Relaxed surfaces of B2AsP (I-42d)

Miller indices refer to the conventional cell with roughly a = 4.7 Å, c = 9.3 Å. A slab's termination, or an adsorbate's site, needn't be the most stable one. Unless it was free, the lattice is the bulk crystal's, which may come from another functional.

A (110) slab (8 As, 16 B and 8 P atoms), relaxed in r2SCAN:
32
Lattice="5.7008 0 0 -1.8925 5.3775 0 0 0 25.5328" pbc="T T F"
As 1.944 2.646 6.8
P 0.011 0.004 6.899
B 2.139 4.592 7.331
B 0.143 1.863 7.388
P 4.699 2.732 8.635
B -0.998 4.68 8.576
As 2.8 0.034 8.654
B 2.85 2.088 8.689
B 0.01 2.082 10.236
As 5.672 0.018 10.29
P 1.871 2.715 10.28
B 1.843 4.679 10.373
P 2.815 0.025 11.947
B 2.786 1.99 11.878
As 4.72 2.714 11.943
B -0.942 4.779 12.003
B 1.908 4.779 13.53
P 5.665 0.025 13.586
As 1.87 2.714 13.59
B -0.064 1.99 13.655
As 2.821 0.018 15.243
B -1.007 4.679 15.16
B 2.861 2.082 15.297
P 4.721 2.715 15.252
B -0.001 2.088 16.844
As 5.651 0.034 16.879
P 1.849 2.732 16.898
B 1.852 4.68 16.956
B 2.993 1.863 18.144
B -0.711 4.592 18.201
P 2.861 0.004 18.634
As -0.907 2.646 18.733

A (211) slab (12 As, 24 B and 12 P atoms), relaxed in r2SCAN with the first 18 atoms held:
48
Lattice="5.7008 0 0 -0.0116 8.7132 0 0 0 25.8636" pbc="T T F"
B 3.823 8.021 10.79
As 4.743 4.355 11.007
B 2.807 5 11.336
As 3.797 1.243 11.515
B 1.86 1.934 11.732
P 2.839 6.844 12.023
B 0.973 7.444 12.203
P 1.893 3.732 12.532
B 0.026 4.286 12.823
As 0.946 0.62 13.04
B 4.711 1.266 13.369
As 5.689 6.222 13.549
B 3.753 6.913 13.765
P 4.743 3.109 14.057
B 2.877 3.709 14.236
P 3.785 8.711 14.565
B 1.93 0.551 14.857
As 2.839 5.599 15.074
As 0.809 2.757 6.905
As 0.13 0.335 7.249
B 4.895 3.682 7.637
P 4.82 5.598 7.815
B 4.052 0.696 8.008
P 3.691 2.489 8.465
B 3.13 6.118 8.462
B 1.845 3.007 8.745
As 2.849 8.065 8.913
B 0.907 0.037 9.247
As 1.853 4.944 9.442
B 5.656 5.68 9.677
P 0.935 1.85 10.006
B 4.784 2.463 10.193
P -0.008 7.475 10.459
B 0.901 6.229 15.431
As 1.931 2.478 15.567
B 5.676 3.179 15.75
P 0.903 8.07 16.109
B 4.755 8.686 16.309
P 5.624 4.976 16.617
B 3.755 5.58 16.918
As 4.788 1.879 17.093
B 2.902 2.527 17.439
B 2.044 8.426 17.616
As 3.841 7.485 17.816
B 0.979 4.146 18.008
P 2.821 4.349 18.148
B 0.569 2.488 18.294
P 1.976 1.308 18.709

A (102) slab (14 As, 28 B and 14 P atoms), relaxed in r2SCAN:
56
Lattice="4.6594 0 0 0 13.1688 0 0 0 23.8778" pbc="T T F"
As 0.023 9.853 6.816
As 0.053 13.166 6.794
P 0.028 3.314 6.877
P 4.659 6.585 6.902
B 3.74 1.71 7.313
B 3.77 4.933 7.338
B 3.696 8.166 7.401
B 3.666 11.529 7.374
As 2.258 1.638 8.634
B 1.04 3.295 8.636
As 2.253 4.944 8.629
B 1.118 6.651 8.584
P 2.259 8.232 8.649
B 1.2 9.868 8.627
P 2.264 11.511 8.652
B 1.122 13.097 8.679
B 3.451 11.573 10.25
B 3.538 1.638 10.295
P 4.611 3.287 10.281
As 4.619 6.582 10.293
B 3.37 8.228 10.309
As 4.619 9.871 10.284
P 4.612 13.161 10.274
B 3.455 4.878 10.352
As 2.279 1.639 11.93
B 1.113 3.345 11.874
P 2.278 4.931 11.93
B 1.201 6.577 11.939
P 2.278 8.223 11.948
As 2.279 11.515 11.947
B 1.03 13.161 11.939
B 1.113 9.809 12.003
B 3.455 8.276 13.526
B 3.451 1.581 13.628
As 4.619 3.282 13.594
B 3.37 4.925 13.569
As 4.619 6.571 13.585
P 4.611 9.867 13.597
B 3.538 11.516 13.583
P 4.612 13.162 13.604
B 1.122 0.057 15.199
P 2.264 1.642 15.226
P 2.259 4.921 15.228
As 2.253 8.21 15.249
B 1.04 9.858 15.242
As 2.258 11.516 15.244
B 1.2 3.286 15.251
B 1.118 6.503 15.293
B 3.666 1.624 16.504
B 3.696 4.988 16.476
B 3.77 8.221 16.54
B 3.74 11.444 16.565
P 4.659 6.569 16.975
P 0.028 9.84 17.001
As 0.023 3.301 17.061
As 0.053 13.157 17.084

A (100) slab (10 As, 20 B and 10 P atoms), relaxed in r2SCAN:
40
Lattice="4.6594 0 0 0 9.3046 0 0 0 25.5285" pbc="T T F"
B 0.748 0.589 7.477
B 4.245 8.624 7.454
As 2.132 4.873 7.925
P 0.027 2.222 8.076
As 0.21 6.804 8.115
P 2.476 9.256 8.133
B 3.481 1.207 9.239
B 1.075 3.538 9.161
B 3.44 5.812 9.295
B 1.311 8.134 9.31
As 2.308 2.39 10.411
P 4.625 4.635 10.384
As 0.004 0.009 10.48
P 2.363 6.972 10.469
B 1.156 5.798 11.486
B 3.575 3.505 11.592
B 3.423 8.139 11.634
B 1.168 1.199 11.681
P 2.33 0.03 12.764
P 0 2.346 12.764
As 2.33 4.654 12.764
As 0 6.951 12.764
B 3.491 1.199 13.847
B 1.085 3.505 13.937
B 1.237 8.139 13.894
B 3.504 5.798 14.042
As 4.655 0.009 15.048
As 2.351 2.39 15.118
P 0.035 4.635 15.145
P 2.296 6.972 15.059
B 1.22 5.812 16.234
B 3.348 8.134 16.218
B 1.178 1.207 16.289
B 3.585 3.538 16.368
As 4.449 6.804 17.413
P 2.183 9.256 17.396
P 4.632 2.222 17.453
As 2.527 4.873 17.604
B 3.911 0.589 18.051
B 0.414 8.624 18.074

A (116) slab (16 As, 32 B and 16 P atoms), relaxed in r2SCAN with the first 26 atoms held:
64
Lattice="6.5894 0 0 0 10.9243 0 0 0 24.0784" pbc="T T F"
B 5.003 1.431 10.123
B 1.587 1.541 10.071
B 3.234 6.893 10.123
B 0.061 7.003 10.071
P 0 1.981 11.149
As 3.295 1.981 11.149
P 1.647 7.443 11.149
As 4.942 7.443 11.149
B 6.529 3.912 11.526
B 3.355 4.022 11.474
B 1.708 9.374 11.526
B 4.881 9.484 11.474
As 1.647 4.462 12.552
P 4.942 4.462 12.552
As 0 9.925 12.552
P 3.295 9.925 12.552
B 3.234 0.931 12.929
B 0.061 1.041 12.877
B 5.003 6.393 12.929
B 1.587 6.503 12.877
P 1.647 1.481 13.956
As 4.942 1.481 13.956
P 0 6.944 13.956
As 3.295 6.944 13.956
B 4.881 3.522 14.28
B 3.355 8.984 14.28
As 1.223 5.436 6.802
As 0.424 10.898 6.802
P 2.885 0.031 6.901
P 5.352 5.493 6.901
B 3.175 1.719 7.605
B 0.107 1.764 7.577
B 1.54 7.226 7.577
B 5.062 7.181 7.605
As 4.939 2.47 8.261
P 1.643 2.575 8.33
As 3.298 7.932 8.261
P 0.005 8.037 8.33
B 4.924 4.539 8.63
B 3.312 10.001 8.63
B 1.662 4.477 8.693
B 6.574 9.939 8.693
P 3.296 4.979 9.688
P 4.941 10.441 9.688
As 6.584 4.962 9.778
As 1.653 10.424 9.778
B 1.707 3.411 14.365
B 6.53 8.873 14.365
P 3.317 3.947 15.365
As 0.014 4.046 15.407
P 4.92 9.41 15.365
As 1.633 9.508 15.407
B 1.583 0.641 15.735
B 0.065 6.104 15.735
B 4.944 0.391 15.765
B 3.293 5.853 15.765
P 6.515 1.014 16.744
B 4.07 2.728 16.653
B 5.783 2.721 16.688
P 1.722 6.476 16.744
B 2.454 8.183 16.688
B 4.167 8.19 16.653
As 3.277 0.942 16.934
As 4.96 6.404 16.934

A (001) slab (12 As, 24 B and 12 P atoms), relaxed in r2SCAN:
48
Lattice="4.6594 0 0 0 9.3188 0 0 0 27.8369" pbc="T T F"
B 0.74 4.151 7.486
B 4.404 5.528 7.521
As 2.05 9.059 7.892
P 0.015 2.491 8.069
As 2.538 4.775 8.126
P 0.217 7.239 8.188
B 1.051 1.151 9.146
B 3.468 8.177 9.208
B 3.543 3.459 9.326
B 1.081 5.812 9.295
P 4.578 0.047 10.369
As 2.278 2.283 10.4
P 4.635 4.642 10.483
As 2.34 6.998 10.47
B 3.45 1.084 11.588
B 1.143 3.551 11.599
B 3.482 5.736 11.626
B 1.106 8.264 11.556
P 2.288 0.005 12.745
As 4.619 2.323 12.758
P 2.302 4.647 12.762
As 4.627 7.008 12.759
B 1.215 1.163 13.922
B 3.381 3.495 13.918
B 1.215 5.826 13.915
B 3.36 8.154 13.918
P 2.302 2.342 15.075
As 4.619 4.666 15.079
P 2.288 6.984 15.092
As 4.627 9.3 15.078
B 3.482 1.253 16.211
B 1.143 3.438 16.238
B 3.45 5.905 16.249
B 1.106 8.044 16.281
P 4.635 2.348 17.354
As 2.278 4.706 17.437
As 2.34 9.31 17.366
P 4.578 6.942 17.468
B 1.081 1.177 18.542
B 3.543 3.53 18.511
B 3.468 8.131 18.629
B 1.051 5.838 18.691
P 0.217 9.069 19.649
As 2.538 2.214 19.711
P 0.015 4.498 19.768
As 2.05 7.249 19.945
B 4.404 1.461 20.316
B 0.74 2.838 20.35

A (100) slab (20 As, 40 B and 20 P atoms), relaxed in r2SCAN:
80
Lattice="9.3046 0 0 0 9.3188 0 0 0 25.5285" pbc="T T F"
B 5.288 1.694 7.525
B 4.027 2.838 7.494
B 7.59 4.14 7.486
B 6.33 5.281 7.52
As 0.23 0.191 7.921
As 2.115 6.811 7.918
P 4.636 0.027 8.091
As 2.191 2.147 8.121
P 7.008 2.402 8.107
P 4.616 4.579 8.112
As 0.122 4.834 8.107
P 6.98 6.943 8.096
B 5.812 8.15 9.121
B 8.23 1.256 9.174
B 3.402 5.737 9.175
B 1.173 8.156 9.25
B 3.474 1.036 9.332
B 1.155 3.496 9.33
B 5.82 3.497 9.327
B 8.163 5.95 9.329
P 9.298 2.339 10.425
P 2.326 4.651 10.412
P 0.021 7.043 10.433
As 4.616 6.993 10.371
P 2.311 9.266 10.449
As 7.014 9.314 10.355
As 4.628 2.308 10.514
As 7.009 4.68 10.525
B 1.152 1.151 11.501
B 1.174 5.839 11.493
B 8.151 3.392 11.639
B 3.474 3.591 11.607
B 8.15 8.096 11.578
B 3.488 8.219 11.61
B 5.848 1.142 11.672
B 5.787 5.846 11.684
P 6.978 7.021 12.742
P 4.676 0 12.764
As 9.293 0 12.764
As 2.32 2.333 12.756
P 6.978 2.298 12.787
As 0.023 4.659 12.764
P 4.633 4.659 12.764
As 2.32 6.986 12.773
B 5.787 3.473 13.844
B 3.488 1.1 13.919
B 3.474 5.728 13.921
B 8.151 5.927 13.89
B 5.848 8.177 13.857
B 8.15 1.223 13.951
B 1.174 3.48 14.036
B 1.152 8.168 14.027
As 7.009 4.639 15.004
As 4.628 7.011 15.015
P 2.311 0.053 15.079
P 0.021 2.275 15.096
P 2.326 4.668 15.116
P 9.298 6.979 15.103
As 7.014 0.004 15.174
As 4.616 2.326 15.157
B 8.163 3.369 16.2
B 1.155 5.823 16.199
B 5.82 5.822 16.201
B 3.474 8.283 16.196
B 1.173 1.163 16.279
B 5.812 1.169 16.408
B 3.402 3.582 16.354
B 8.23 8.063 16.355
P 6.98 2.376 17.433
As 0.122 4.485 17.421
P 4.616 4.74 17.417
P 7.008 6.917 17.422
As 2.191 7.172 17.408
P 4.636 9.292 17.438
As 2.115 2.508 17.611
As 0.23 9.128 17.607
B 6.33 4.038 18.009
B 7.59 5.179 18.043
B 4.027 6.481 18.034
B 5.288 7.625 18.004

A (101) slab (12 As, 24 B and 12 P atoms), relaxed in r2SCAN with the first 20 atoms held:
48
Lattice="5.7008 0 0 -1.8925 8.5052 0 0 0 26.8995" pbc="T T F"
B 2.883 2.632 11.106
B -0.914 6.885 11.106
As 0.946 2.129 11.627
As 2.85 6.381 11.627
B -0.038 3.846 12.225
B 1.866 8.098 12.225
P 3.797 3.405 12.669
P 0 7.658 12.669
B 0.908 0.776 13.189
B 2.812 5.028 13.189
P 4.743 0.429 13.71
P 0.946 4.681 13.71
B 3.829 2.114 14.154
B 0.032 6.367 14.154
As 1.893 1.705 14.752
As 3.797 5.958 14.752
B 0.978 3.485 15.272
B 2.883 7.737 15.272
As 4.743 2.981 15.793
As 0.946 7.234 15.793
As -0.939 5.44 7.294
B 1.041 5.293 7.706
B 1.457 3.726 8.226
B 3.901 6.951 8.285
P -0.021 2.582 8.415
P 1.988 6.783 8.449
B 4.641 4.162 8.996
B 0.988 8.229 9.197
P 2.834 3.82 9.543
P -0.894 8.119 9.493
B 0.092 1.319 9.934
B 1.907 5.476 10.054
As 3.847 0.874 10.529
As -0.058 5.1 10.582
B 1.851 0.46 16.42
B 3.75 4.682 16.36
P 1.89 4.247 16.817
P 5.668 0.026 16.86
B 0.974 5.876 17.332
B 4.677 1.636 17.42
P -0.872 5.549 17.849
P 2.806 1.346 17.873
B 3.627 7.009 18.045
B 1.878 3.002 18.334
As -0.036 2.479 19.085
B 4.502 4.124 19.053
As 2 6.527 19.085
As 2.717 4.212 19.911
